Relaxed surfaces of Cu2HgSnTe3Se (Cm)

Miller indices refer to the conventional cell with roughly a = 8.8 Å, b = 8.8 Å, c = 7.5 Å, beta = 125.5°. A slab's termination, or an adsorbate's site, needn't be the most stable one. Unless it was free, the lattice is the bulk crystal's, which may come from another functional.

A (001) slab (4 Cu, 2 Hg, 2 Se, 2 Sn and 6 Te atoms), relaxed in RPBE with the first 11 atoms held:
16
Lattice="6.3225 0 0 0.0027 6.3225 0 0 0 26.7014" pbc="T T F"
Cu 1.471 1.66 7.134
Te 6.034 3.356 7.276
Te 3.264 6.318 7.279
Sn 4.62 1.704 9.113
Hg 1.539 4.786 9.081
Se 3.142 3.182 10.787
Te 6.234 0.089 10.862
Cu 1.651 1.686 12.101
Cu 4.638 4.672 12.101
Te 0.007 3.208 13.49
Te 3.117 6.317 13.49
Hg 4.692 1.625 15.336
Sn 1.496 4.829 15.309
Se 0.143 0.09 16.931
Te 3.003 3.202 17.132
Cu 4.802 4.868 17.127

A (001) slab with N added as an adsorbate (4 Cu, 2 Hg, 1 N, 2 Se, 2 Sn and 6 Te atoms), relaxed in RPBE with the first 11 atoms held:
17
Lattice="6.3225 0 0 0.0027 6.3225 0 0 0 26.7014" pbc="T T F"
Cu 1.471 1.66 7.134
Te 6.034 3.356 7.276
Te 3.264 6.318 7.279
Sn 4.62 1.704 9.113
Hg 1.539 4.786 9.081
Se 3.142 3.182 10.787
Te 6.234 0.089 10.862
Cu 1.651 1.686 12.101
Cu 4.638 4.672 12.101
Te 0.007 3.208 13.49
Te 3.117 6.317 13.49
Hg 4.74 1.569 15.279
Sn 1.483 4.884 15.377
Se 0.05 0.025 17.018
N 2.705 4.418 17.025
Cu 4.459 5.103 17.027
Te 3.519 2.632 17.599

A (001) slab with N added as an adsorbate (4 Cu, 2 Hg, 1 N, 2 Se, 2 Sn and 6 Te atoms), relaxed in RPBE with the first 11 atoms held:
17
Lattice="6.3225 0 0 0.0027 6.3225 0 0 0 26.7014" pbc="T T F"
Te 3.034 3.168 7.081
Cu 4.822 4.846 7.077
Se 0.163 0.068 7.273
Hg 4.729 1.594 8.91
Sn 1.522 4.804 8.883
Te 0.007 3.208 10.711
Te 3.117 6.317 10.711
Cu 1.651 1.686 12.101
Cu 4.638 4.672 12.101
Te 6.234 0.089 13.34
Se 3.142 3.182 13.415
N 3.461 2.425 15.054
Hg 1.483 5.103 15.365
Sn 5.146 1.375 15.658
Cu 2.228 1.816 16.433
Te 3.494 6.037 17.245
Te 0.304 3.158 17.269

A (001) slab (4 Cu, 2 Hg, 2 Se, 2 Sn and 6 Te atoms), relaxed in RPBE with the first 11 atoms held:
16
Lattice="6.3225 0 0 0.0027 6.3225 0 0 0 26.7014" pbc="T T F"
Te 3.034 3.168 7.081
Cu 4.822 4.846 7.077
Se 0.163 0.068 7.273
Hg 4.729 1.594 8.91
Sn 1.522 4.804 8.883
Te 0.007 3.208 10.711
Te 3.117 6.317 10.711
Cu 1.651 1.686 12.101
Cu 4.638 4.672 12.101
Te 6.234 0.089 13.34
Se 3.142 3.182 13.415
Sn 4.625 1.699 15.069
Hg 1.526 4.8 15.168
Te 3.277 0.001 16.924
Te 6.03 3.339 16.93
Cu 1.479 1.656 17.075

A (010) slab with HgSeSnTe beyond the crystal's formula (6 Cu, 4 Hg, 4 Se, 4 Sn and 10 Te atoms), relaxed in r2SCAN+rVV10:
28
Lattice="7.4071 0 0 -2.3942 7.0553 0 0 0 27.2832" pbc="T T F"
Sn 1.323 6.868 6.771
Te 3.345 2.667 7.099
Se -1.27 6.451 7.222
Hg 5.71 3.931 7.605
Te 2.675 6.073 9.215
Te 0.17 2.557 9.292
Cu -2.359 7.043 9.257
Cu 2.566 3.516 9.401
Hg 3.68 0.05 11.371
Se 3.582 2.767 11.464
Sn 6.1 3.479 11.483
Te -1.401 6.286 11.528
Cu 2.537 3.515 13.492
Te 2.682 6.068 13.627
Te 0.176 2.54 13.656
Cu -2.364 7.042 13.791
Te 3.499 2.758 15.755
Se -1.318 6.295 15.819
Sn 1.2 7.006 15.8
Hg 6.186 3.578 15.912
Cu -2.335 7.043 17.882
Cu 2.542 3.516 18.027
Te 2.676 6.084 17.991
Te 0.169 2.545 18.068
Hg 3.203 0.403 19.678
Se 3.631 2.923 20.061
Te -1.556 6.195 20.184
Sn 6.224 3.34 20.512

A (010) slab with Hg2Se2Sn2Te6 beyond the crystal's formula (8 Cu, 6 Hg, 6 Se, 6 Sn and 18 Te atoms), relaxed in r2SCAN+rVV10:
44
Lattice="8.6548 0 0 0.0743 12.0763 0 0 0 27.3309" pbc="T T F"
Te 6.166 7.572 7.103
Te 3.707 6.618 7.668
Sn 1.939 2.855 8.799
Se 0.244 4.934 9.196
Te 8.578 10.9 9.202
Se 4.383 10.885 9.291
Sn 6.352 9.222 9.364
Te 4.214 4.614 9.577
Hg 2.245 9.442 9.753
Hg 6.943 3.499 9.876
Te 2.045 1.464 11.336
Cu 8.641 5.963 11.347
Cu 4.152 0.001 11.357
Te 6.374 1.336 11.474
Te 6.491 7.414 11.474
Cu 8.665 12.049 11.524
Te 2.128 7.377 11.577
Cu 4.317 6.056 11.7
Hg 2.058 2.983 13.665
Sn 6.311 3.108 13.665
Se 4.257 4.703 13.665
Te 8.517 4.824 13.665
Sn 2.043 9.239 13.665
Hg 6.518 9.191 13.665
Te 4.287 10.929 13.665
Se 8.673 10.879 13.665
Cu 4.317 6.056 15.631
Te 2.128 7.377 15.754
Cu 8.665 12.049 15.807
Te 6.374 1.336 15.856
Te 6.491 7.414 15.857
Cu 4.152 0.001 15.974
Te 2.045 1.464 15.995
Cu 8.641 5.963 15.984
Hg 6.943 3.499 17.455
Hg 2.245 9.442 17.578
Te 4.214 4.614 17.754
Sn 6.352 9.222 17.967
Se 4.383 10.885 18.04
Se 0.244 4.934 18.135
Te 8.578 10.9 18.129
Sn 1.939 2.855 18.532
Te 3.707 6.618 19.663
Te 6.166 7.572 20.227

A (010) slab with Hg4Se2Sn2Te8 beyond the crystal's formula (8 Cu, 8 Hg, 6 Se, 6 Sn and 20 Te atoms), relaxed in r2SCAN+rVV10:
48
Lattice="8.6548 0 0 0.0743 12.0763 0 0 0 31.6176" pbc="T T F"
Te 4.958 1.359 8.516
Hg 5.508 10.814 8.728
Te 6.048 8.182 8.879
Te 2.313 1.184 9.179
Te 4.349 4.626 11.339
Se 0.219 4.409 11.354
Te 8.588 10.738 11.363
Sn 2.25 2.798 11.466
Sn 6.412 8.951 11.498
Se 4.411 10.597 11.632
Hg 6.621 3.147 11.863
Hg 2.161 9.276 12.002
Cu 0.135 5.611 13.421
Te 6.66 7.074 13.539
Te 2.272 7.041 13.626
Cu 4.411 11.846 13.64
Te 6.544 1.05 13.678
Te 2.191 1.138 13.694
Cu 4.482 5.707 13.669
Cu 0.15 11.732 13.722
Sn 6.432 2.849 15.809
Hg 2.263 2.98 15.809
Se 4.452 4.56 15.809
Te 8.612 4.603 15.809
Sn 2.156 8.812 15.809
Hg 6.656 8.79 15.809
Se 0.154 10.502 15.809
Te 4.403 10.502 15.809
Te 6.544 1.05 17.939
Te 2.191 1.138 17.924
Cu 4.482 5.707 17.949
Cu 0.15 11.732 17.896
Te 2.272 7.041 17.992
Cu 4.411 11.846 17.977
Te 6.66 7.074 18.079
Cu 0.135 5.611 18.197
Hg 2.161 9.276 19.615
Hg 6.621 3.147 19.755
Se 4.411 10.597 19.985
Sn 6.412 8.951 20.12
Sn 2.25 2.798 20.152
Se 0.219 4.409 20.264
Te 4.349 4.626 20.279
Te 8.588 10.738 20.254
Te 2.313 1.184 22.439
Te 6.048 8.182 22.739
Hg 5.508 10.814 22.89
Te 4.958 1.359 23.102

A (010) slab (12 Cu, 6 Hg, 6 Se, 6 Sn and 18 Te atoms), relaxed in r2SCAN+rVV10:
48
Lattice="8.6548 0 0 0.0743 12.0763 0 0 0 27.5099" pbc="T T F"
Te 6.437 1.267 7.086
Te 2.185 1.466 7.201
Cu 8.644 0.476 7.863
Cu 4.307 0.359 8.003
Sn 6.393 8.801 8.905
Hg 6.528 3.068 9.176
Sn 2.102 3.139 9.409
Se 0.049 4.683 9.42
Te 4.308 4.844 9.375
Se 4.558 10.719 9.571
Te 8.525 10.719 9.554
Hg 2.293 9.502 9.932
Cu 8.663 5.937 11.439
Te 6.56 7.419 11.454
Te 2.165 1.338 11.569
Te 6.493 1.391 11.592
Te 2.228 7.261 11.591
Cu 4.432 12.075 11.557
Cu 4.46 5.948 11.666
Cu 8.701 12.061 11.755
Hg 2.229 3.092 13.755
Sn 6.427 3.123 13.755
Se 4.401 4.756 13.755
Te 8.651 4.817 13.755
Hg 6.574 9.002 13.755
Sn 2.094 9.068 13.755
Se 8.713 10.747 13.755
Te 4.348 10.774 13.755
Cu 4.46 5.948 15.844
Cu 8.701 12.061 15.755
Te 2.165 1.338 15.941
Te 6.493 1.391 15.918
Te 2.228 7.261 15.919
Cu 4.432 12.075 15.953
Cu 8.663 5.937 16.071
Te 6.56 7.419 16.056
Hg 2.293 9.502 17.578
Se 4.558 10.719 17.938
Te 8.525 10.719 17.956
Sn 2.102 3.139 18.101
Se 0.049 4.683 18.09
Te 4.308 4.844 18.135
Hg 6.528 3.068 18.334
Sn 6.393 8.801 18.605
Cu 4.307 0.359 19.507
Cu 8.644 0.476 19.647
Te 2.185 1.466 20.309
Te 6.437 1.267 20.424

A (010) slab with Te4 beyond the crystal's formula (12 Cu, 6 Hg, 6 Se, 6 Sn and 22 Te atoms), relaxed in r2SCAN+rVV10:
52
Lattice="8.6548 0 0 0.0743 12.0763 0 0 0 27.5099" pbc="T T F"
Te 6.344 1.336 6.781
Te 2.114 1.547 7.139
Te 6.001 7.6 7.148
Cu 8.525 0.542 7.718
Te 3.531 6.684 7.797
Cu 4.279 0.49 7.914
Hg 7.128 3.128 8.586
Sn 2.038 3.068 9.401
Se 0.194 4.893 9.37
Sn 6.363 9.199 9.44
Te 8.719 10.708 9.367
Se 4.331 10.819 9.483
Te 4.388 4.672 9.611
Hg 2.362 9.023 9.629
Te 6.417 1.498 11.371
Cu 4.303 0.07 11.503
Cu 8.562 5.934 11.498
Te 2.068 1.329 11.566
Te 6.444 7.374 11.565
Cu 8.582 12.058 11.614
Cu 4.299 5.959 11.794
Te 2.1 7.268 11.757
Sn 6.352 2.915 13.755
Hg 2.091 3.094 13.755
Se 4.341 4.609 13.755
Te 8.472 4.735 13.755
Sn 2.058 9.243 13.755
Hg 6.555 9.151 13.755
Te 4.328 10.908 13.755
Se 8.655 10.873 13.755
Cu 4.299 5.959 15.716
Te 2.1 7.268 15.753
Te 2.068 1.329 15.944
Te 6.444 7.374 15.945
Cu 8.582 12.058 15.896
Cu 4.303 0.07 16.007
Cu 8.562 5.934 16.012
Te 6.417 1.498 16.139
Te 4.388 4.672 17.899
Hg 2.362 9.023 17.881
Se 4.331 10.819 18.026
Sn 2.038 3.068 18.109
Se 0.194 4.893 18.14
Sn 6.363 9.199 18.07
Te 8.719 10.708 18.143
Hg 7.128 3.128 18.924
Cu 4.279 0.49 19.596
Te 3.531 6.684 19.713
Cu 8.525 0.542 19.792
Te 2.114 1.547 20.371
Te 6.001 7.6 20.362
Te 6.344 1.336 20.729

A (010) slab with Cu2Te2 beyond the crystal's formula (8 Cu, 3 Hg, 3 Se, 3 Sn and 11 Te atoms), relaxed in r2SCAN+rVV10:
28
Lattice="7.4071 0 0 -2.3942 7.0553 0 0 0 27.5099" pbc="T T F"
Te 2.721 5.951 6.897
Te 0.086 2.621 7.157
Cu 7.011 0.231 7.79
Cu 2.246 3.716 7.936
Hg 1.475 6.963 9.085
Sn 6.101 3.504 9.36
Se 3.626 2.667 9.512
Te -1.294 6.307 9.546
Cu 2.557 3.519 11.484
Te 0.173 2.565 11.558
Te 2.679 6.08 11.579
Cu 0.024 0.009 11.738
Te 3.488 2.769 13.755
Hg -1.219 3.598 13.755
Se -1.327 6.322 13.755
Sn 1.199 7.017 13.755
Cu 0.024 0.009 15.772
Te 2.679 6.08 15.93
Te 0.173 2.565 15.952
Cu 2.557 3.519 16.026
Se 3.626 2.667 17.997
Te -1.294 6.307 17.964
Sn 6.101 3.504 18.15
Hg 1.475 6.963 18.425
Cu 2.246 3.716 19.574
Cu 7.011 0.231 19.72
Te 0.086 2.621 20.352
Te 2.721 5.951 20.613

A (010) slab with Hg4Se2Sn2Te2 beyond the crystal's formula (8 Cu, 8 Hg, 6 Se, 6 Sn and 14 Te atoms), relaxed in r2SCAN+rVV10:
42
Lattice="8.6548 0 0 0.0743 12.0763 0 0 0 31.6176" pbc="T T F"
Hg 5.38 6.954 10.426
Sn 1.946 2.95 10.923
Te 8.601 10.969 11.323
Se 0.246 4.987 11.371
Sn 6.391 9.251 11.525
Se 4.461 10.967 11.455
Te 4.35 4.626 11.559
Hg 6.931 3.527 12.032
Hg 2.268 9.628 12.005
Cu 4.293 0.12 13.498
Te 2.162 1.541 13.454
Cu 0.14 6.05 13.518
Te 2.326 7.402 13.645
Te 6.543 1.354 13.668
Cu 4.542 6.072 13.727
Te 6.675 7.534 13.716
Cu 0.183 12.069 13.67
Hg 2.248 3.06 15.809
Sn 6.453 3.177 15.809
Se 4.417 4.792 15.809
Te 8.683 4.872 15.809
Sn 2.217 9.198 15.809
Hg 6.611 9.42 15.809
Se 0.227 10.898 15.809
Te 4.344 11.033 15.809
Te 6.543 1.354 17.949
Cu 4.542 6.072 17.89
Te 6.675 7.534 17.902
Cu 0.183 12.069 17.948
Te 2.326 7.402 17.973
Cu 4.293 0.12 18.12
Cu 0.14 6.05 18.099
Te 2.162 1.541 18.163
Hg 6.931 3.527 19.586
Hg 2.268 9.628 19.613
Te 4.35 4.626 20.058
Sn 6.391 9.251 20.093
Se 0.246 4.987 20.246
Se 4.461 10.967 20.162
Te 8.601 10.969 20.295
Sn 1.946 2.95 20.695
Hg 5.38 6.954 21.192

A (010) slab with Cu2HgSeSnTe beyond the crystal's formula (12 Cu, 6 Hg, 6 Se, 6 Sn and 16 Te atoms), relaxed in r2SCAN+rVV10:
46
Lattice="8.6548 0 0 0.0743 12.0763 0 0 0 27.5099" pbc="T T F"
Te 2.274 1.745 6.958
Cu 0.892 0.053 8.025
Cu 3.462 0.017 8.216
Sn 6.359 8.635 8.876
Se 0.127 4.816 9.348
Te 4.279 4.944 9.316
Sn 2.121 3.16 9.384
Te 8.428 10.647 9.529
Se 4.548 10.591 9.578
Hg 6.574 3.528 9.919
Hg 2.214 9.458 9.927
Cu 8.67 5.966 11.446
Te 2.161 1.36 11.522
Te 6.557 7.437 11.483
Cu 4.381 12.056 11.503
Te 6.49 1.314 11.577
Te 2.228 7.272 11.639
Cu 4.457 5.967 11.667
Cu 0.091 12.043 11.718
Hg 2.208 3.109 13.755
Sn 6.399 3.087 13.755
Se 4.392 4.738 13.755
Te 8.612 4.794 13.755
Sn 2.093 9.105 13.755
Hg 6.566 9.082 13.755
Se 0.086 10.782 13.755
Te 4.313 10.826 13.755
Cu 4.457 5.967 15.843
Cu 0.091 12.043 15.792
Te 6.49 1.314 15.933
Te 2.228 7.272 15.871
Te 2.161 1.36 15.988
Te 6.557 7.437 16.027
Cu 4.381 12.056 16.007
Cu 8.67 5.966 16.064
Hg 6.574 3.528 17.591
Hg 2.214 9.458 17.583
Se 4.548 10.591 17.932
Te 8.428 10.647 17.981
Sn 2.121 3.16 18.126
Se 0.127 4.816 18.162
Te 4.279 4.944 18.194
Sn 6.359 8.635 18.634
Cu 3.462 0.017 19.294
Cu 0.892 0.053 19.485
Te 2.274 1.745 20.552
